Relaxed surfaces of HfZrO (P21/c)

Miller indices refer to the conventional cell with roughly a = 5.6 Å, b = 5.2 Å, c = 6.5 Å, beta = 90.4°. A slab's termination, or an adsorbate's site, needn't be the most stable one. Unless it was free, the lattice is the bulk crystal's, which may come from another functional.

A (011) slab with H added as an adsorbate (HHf24O24Zr24), relaxed in r2SCAN with the first 36 atoms held:
73
Lattice="5.5214 8.3114 0 -5.5947 8.3114 0 0 0 26.1705" pbc="T T F"
O 1.534 3.642 6.333
O -4.456 7.835 6.304
O 1.102 7.835 6.304
O 1.498 11.954 6.333
Hf 0.582 1.739 6.432
Zr -3.417 5.906 6.357
Zr 2.141 5.906 6.357
Hf 0.545 10.051 6.432
Hf -0.496 7.144 7.429
Zr -2.341 11.299 7.402
Zr 3.217 11.299 7.402
Hf -0.533 15.456 7.429
Hf 0.441 4.342 8.211
Zr -3.269 8.49 8.22
Zr 2.289 8.49 8.22
Hf 0.404 12.653 8.211
Hf -0.435 1.473 9.27
Zr -2.368 5.614 9.263
Zr 3.19 5.614 9.263
Hf -0.472 9.784 9.27
O -1.345 3.545 9.359
O -1.415 7.71 9.354
O 4.143 7.71 9.354
O -1.382 11.857 9.359
O 1.32 4.761 10.269
O -4.236 8.901 10.291
O 1.322 8.901 10.291
Zr -3.288 11.004 10.322
Zr 2.27 11.004 10.322
O 1.283 13.073 10.269
Hf 0.414 6.839 10.362
Hf 0.378 15.15 10.362
Hf -0.481 3.957 11.377
Zr -2.362 8.132 11.374
Zr 3.196 8.132 11.374
Hf -0.518 12.268 11.377
Hf 0.443 1.164 12.294
Zr -3.268 5.295 12.298
Zr 2.289 5.294 12.297
Hf 0.411 9.473 12.299
Hf -0.483 6.585 13.311
Zr 3.174 10.741 13.339
Hf -0.527 14.905 13.306
O -1.393 4.526 13.379
O -1.39 8.664 13.398
O 4.162 8.672 13.408
Zr -2.38 10.734 13.35
O -1.43 12.837 13.378
O 1.347 5.715 14.317
O -4.292 9.885 14.316
O 1.293 9.882 14.316
O 1.306 14.033 14.316
Hf 0.398 3.643 14.409
Zr -3.259 7.816 14.403
Zr 2.293 7.81 14.419
Hf 0.365 11.963 14.399
Hf -0.519 9.091 15.446
Hf -0.472 0.776 15.466
Zr -2.36 4.929 15.451
Zr 3.201 4.944 15.454
Hf 0.421 6.269 16.241
Hf 0.397 14.607 16.234
Zr -3.302 10.447 16.282
Zr 2.182 10.447 16.317
Hf -0.635 3.359 17.248
Hf -0.581 11.714 17.236
Zr -2.201 7.522 17.312
Zr 3.364 7.535 17.315
O -1.592 9.73 17.309
O -1.171 5.585 17.374
O 3.963 9.765 17.355
O -1.199 13.896 17.353
H 0.969 10.693 17.982

A (011) slab with H added as an adsorbate (HHf24O24Zr24), relaxed in r2SCAN with the first 36 atoms held:
73
Lattice="5.5214 8.3114 0 -5.5947 8.3114 0 0 0 26.1705" pbc="T T F"
O 1.534 3.642 6.333
O -4.456 7.835 6.304
O 1.102 7.835 6.304
O 1.498 11.954 6.333
Hf 0.582 1.739 6.432
Zr -3.417 5.906 6.357
Zr 2.141 5.906 6.357
Hf 0.545 10.051 6.432
Hf -0.496 7.144 7.429
Zr -2.341 11.299 7.402
Zr 3.217 11.299 7.402
Hf -0.533 15.456 7.429
Hf 0.441 4.342 8.211
Zr -3.269 8.49 8.22
Zr 2.289 8.49 8.22
Hf 0.404 12.653 8.211
Hf -0.435 1.473 9.27
Zr -2.368 5.614 9.263
Zr 3.19 5.614 9.263
Hf -0.472 9.784 9.27
O -1.345 3.545 9.359
O -1.415 7.71 9.354
O 4.143 7.71 9.354
O -1.382 11.857 9.359
O 1.32 4.761 10.269
O -4.236 8.901 10.291
O 1.322 8.901 10.291
Zr -3.288 11.004 10.322
Zr 2.27 11.004 10.322
O 1.283 13.073 10.269
Hf 0.414 6.839 10.362
Hf 0.378 15.15 10.362
Hf -0.481 3.957 11.377
Zr -2.362 8.132 11.374
Zr 3.196 8.132 11.374
Hf -0.518 12.268 11.377
Hf 0.439 1.158 12.291
Zr -3.268 5.292 12.298
Zr 2.288 5.296 12.295
Hf 0.41 9.467 12.294
Hf -0.487 6.585 13.315
Zr -2.381 10.739 13.346
Hf -0.522 14.897 13.309
O -1.401 4.527 13.39
O -1.384 8.668 13.397
O 4.162 8.668 13.397
Zr 3.18 10.741 13.359
O -1.432 12.836 13.381
O 1.352 5.717 14.317
O -4.292 9.889 14.31
O 1.271 9.881 14.312
O 1.32 14.035 14.326
Hf 0.392 3.644 14.396
Zr -3.275 7.829 14.363
Zr 2.302 7.815 14.407
Hf 0.364 11.954 14.405
Zr 3.183 4.924 15.45
Hf -0.476 0.77 15.456
Zr -2.377 4.95 15.49
Hf -0.52 9.09 15.452
Hf 0.438 6.287 16.247
Hf 0.381 14.6 16.248
Zr -3.342 10.431 16.262
Zr 2.238 10.414 16.271
Hf -0.599 3.372 17.234
H -3.488 5.815 17.192
Hf -0.685 11.684 17.233
Zr -2.24 7.521 17.272
Zr 3.352 7.512 17.32
O -1.617 9.767 17.322
O 3.949 9.771 17.343
O -1.097 5.546 17.384
O -1.227 13.875 17.369

A (011) slab with H added as an adsorbate (HHf24O24Zr24), relaxed in r2SCAN with the first 36 atoms held:
73
Lattice="5.5214 8.3114 0 -5.5947 8.3114 0 0 0 26.1705" pbc="T T F"
O 1.534 3.642 6.333
O -4.456 7.835 6.304
O 1.102 7.835 6.304
O 1.498 11.954 6.333
Hf 0.582 1.739 6.432
Zr -3.417 5.906 6.357
Zr 2.141 5.906 6.357
Hf 0.545 10.051 6.432
Hf -0.496 7.144 7.429
Zr -2.341 11.299 7.402
Zr 3.217 11.299 7.402
Hf -0.533 15.456 7.429
Hf 0.441 4.342 8.211
Zr -3.269 8.49 8.22
Zr 2.289 8.49 8.22
Hf 0.404 12.653 8.211
Hf -0.435 1.473 9.27
Zr -2.368 5.614 9.263
Zr 3.19 5.614 9.263
Hf -0.472 9.784 9.27
O -1.345 3.545 9.359
O -1.415 7.71 9.354
O 4.143 7.71 9.354
O -1.382 11.857 9.359
O 1.32 4.761 10.269
O -4.236 8.901 10.291
O 1.322 8.901 10.291
Zr -3.288 11.004 10.322
Zr 2.27 11.004 10.322
O 1.283 13.073 10.269
Hf 0.414 6.839 10.362
Hf 0.378 15.15 10.362
Hf -0.481 3.957 11.377
Zr -2.362 8.132 11.374
Zr 3.196 8.132 11.374
Hf -0.518 12.268 11.377
Hf 0.451 1.157 12.291
Zr -3.27 5.297 12.299
Zr 2.286 5.296 12.296
Hf 0.409 9.47 12.296
Hf -0.489 6.589 13.313
Zr 3.178 10.733 13.349
Hf -0.527 14.897 13.31
O -1.396 4.525 13.382
O -1.398 8.667 13.405
O 4.175 8.663 13.402
Zr -2.372 10.737 13.354
O -1.431 12.838 13.381
O 1.348 5.718 14.317
O -4.286 9.886 14.305
O 1.275 9.885 14.315
O 1.308 14.033 14.321
Hf 0.398 3.642 14.4
Zr -3.253 7.808 14.412
Zr 2.296 7.816 14.408
Hf 0.365 11.955 14.405
Hf -0.485 0.775 15.452
Zr -2.355 4.932 15.451
Zr 3.199 4.943 15.451
Hf -0.505 9.089 15.455
Hf 0.43 6.279 16.24
Hf 0.38 14.587 16.245
Zr 2.239 10.44 16.271
Zr -3.324 10.456 16.266
H -4.143 8.279 16.365
Hf -0.61 3.382 17.241
Hf -0.662 11.684 17.239
Zr -2.204 7.518 17.304
Zr 3.339 7.521 17.312
O -1.612 9.772 17.334
O 3.962 9.784 17.338
O -1.168 5.592 17.372
O -1.217 13.896 17.364

A (011) slab with H added as an adsorbate (HHf24O24Zr24), relaxed in r2SCAN with the first 36 atoms held:
73
Lattice="5.5214 8.3114 0 -5.5947 8.3114 0 0 0 26.1705" pbc="T T F"
O 1.534 3.642 6.333
O -4.456 7.835 6.304
O 1.102 7.835 6.304
O 1.498 11.954 6.333
Hf 0.582 1.739 6.432
Zr -3.417 5.906 6.357
Zr 2.141 5.906 6.357
Hf 0.545 10.051 6.432
Hf -0.496 7.144 7.429
Zr -2.341 11.299 7.402
Zr 3.217 11.299 7.402
Hf -0.533 15.456 7.429
Hf 0.441 4.342 8.211
Zr -3.269 8.49 8.22
Zr 2.289 8.49 8.22
Hf 0.404 12.653 8.211
Hf -0.435 1.473 9.27
Zr -2.368 5.614 9.263
Zr 3.19 5.614 9.263
Hf -0.472 9.784 9.27
O -1.345 3.545 9.359
O -1.415 7.71 9.354
O 4.143 7.71 9.354
O -1.382 11.857 9.359
O 1.32 4.761 10.269
O -4.236 8.901 10.291
O 1.322 8.901 10.291
Zr -3.288 11.004 10.322
Zr 2.27 11.004 10.322
O 1.283 13.073 10.269
Hf 0.414 6.839 10.362
Hf 0.378 15.15 10.362
Hf -0.481 3.957 11.377
Zr -2.362 8.132 11.374
Zr 3.196 8.132 11.374
Hf -0.518 12.268 11.377
Hf 0.451 1.16 12.303
Zr -3.265 5.294 12.293
Zr 2.282 5.278 12.309
Hf 0.405 9.471 12.291
Hf -0.489 6.586 13.309
Zr 3.182 10.74 13.341
Hf -0.531 14.894 13.299
O -1.387 4.523 13.385
O -1.391 8.668 13.407
O 4.155 8.663 13.392
Zr -2.384 10.737 13.364
O -1.43 12.836 13.378
O 1.328 5.716 14.329
O -4.268 9.887 14.334
O 1.283 9.884 14.299
O 1.309 14.035 14.301
Hf 0.411 3.635 14.427
Zr -3.264 7.811 14.396
Zr 2.286 7.806 14.407
Hf 0.369 11.963 14.383
Hf -0.496 0.777 15.424
Zr -2.371 4.947 15.457
Zr 3.189 4.938 15.452
Hf -0.502 9.097 15.469
Hf 0.403 6.296 16.249
Hf 0.358 14.586 16.214
Zr 2.246 10.451 16.257
Zr -3.331 10.317 16.376
Hf -0.639 3.397 17.247
Hf -0.608 11.694 17.209
Zr -2.292 7.544 17.338
Zr 3.332 7.536 17.3
O -1.431 9.82 17.29
O 3.988 9.778 17.325
O -1.179 5.582 17.376
O -1.23 13.935 17.36
H -3.72 8.921 17.926
